Relaxed structures: InAs/Al0.25Ga0.75As0.0625Sb0.9375 on InP(001)

Each layer is strained to the substrate's lattice, and an alloy is one quasirandom cell.

A superlattice of the two layers (Al6As26Ga18In24Sb22), relaxed in r2SCAN:
96
Lattice="8.3226 0 0 0 8.3226 0 0 0 37.7805" pbc="T T T"
In 0.002 0.001 0.796
In 4.161 0.001 0.805
In 4.189 4.161 0.764
In 8.298 4.161 0.756
As 2.08 4.161 2.32
As 2.079 0.001 2.372
As 6.245 0.001 2.375
As 6.245 4.161 2.369
In 2.08 2.094 3.936
In 2.08 6.23 3.935
In 6.244 2.081 3.951
In 6.244 6.242 3.951
As 0.005 2.085 5.525
As 4.158 2.085 5.523
As 0.005 6.239 5.525
As 4.158 6.239 5.522
In 0.003 0 7.104
In 4.16 0 7.102
In 0.001 4.162 7.108
In 4.161 4.162 7.107
As 2.082 0 8.685
As 6.242 0.001 8.685
As 2.082 4.162 8.686
As 6.242 4.162 8.686
In 2.081 2.082 10.264
In 6.242 2.083 10.269
In 2.081 6.242 10.264
In 6.242 6.24 10.269
As 0.004 2.086 11.847
As 4.158 2.086 11.847
As 0.004 6.238 11.847
As 4.158 6.237 11.847
In 0 0 13.418
In 4.16 0 13.418
In 0.012 4.162 13.437
In 4.148 4.162 13.438
As 2.08 0.001 14.997
As 6.241 0.001 14.99
As 2.08 4.162 15.049
As 6.241 4.162 14.998
In 2.084 2.053 16.607
In 6.237 2.079 16.568
In 6.237 6.245 16.568
In 2.083 6.271 16.607
As 4.18 2.058 18.189
As 8.301 2.053 18.185
As 4.181 6.265 18.189
As 8.301 6.27 18.185
Ga 4.165 4.161 19.503
Al 8.314 4.161 19.466
Ga 4.244 0.001 19.598
Al 8.22 0 19.574
Sb 2.075 0 21.081
As 6.243 0.002 21.067
Sb 2.076 4.161 21.066
Sb 6.242 4.16 21.069
Ga 6.235 6.333 22.546
Ga 6.236 1.99 22.553
Ga 2.088 2.084 22.639
Ga 2.088 6.239 22.638
Sb 4.182 2.065 24.184
Sb 8.304 2.07 24.17
Sb 4.185 6.258 24.179
Sb 8.3 6.253 24.164
Ga 4.182 4.165 25.748
Ga 8.304 4.164 25.743
Ga 4.165 8.32 25.773
Al 8.321 8.319 25.773
Sb 2.083 4.166 27.332
Sb 6.242 4.16 27.347
Sb 2.09 8.318 27.347
Sb 6.234 0 27.359
Al 2.088 2.069 28.944
Ga 6.233 2.084 28.928
Ga 6.235 6.238 28.923
Ga 2.09 6.252 28.937
Sb 4.181 2.063 30.539
Sb 8.304 2.051 30.515
Sb 4.176 6.256 30.526
Sb 8.31 6.266 30.502
Ga 4.164 4.164 32.079
Al 8.322 4.162 32.059
Ga 4.253 8.317 32.158
Al 8.213 8.317 32.162
Sb 6.24 4.166 33.648
Sb 2.084 8.321 33.648
As 6.235 8.319 33.645
Sb 2.084 4.161 33.654
Ga 6.237 1.985 35.129
Ga 6.237 6.34 35.135
Ga 2.088 2.075 35.226
Ga 2.088 6.246 35.228
Sb 4.189 2.058 36.748
Sb 8.298 2.059 36.737
Sb 8.299 6.264 36.74
Sb 4.188 6.265 36.752
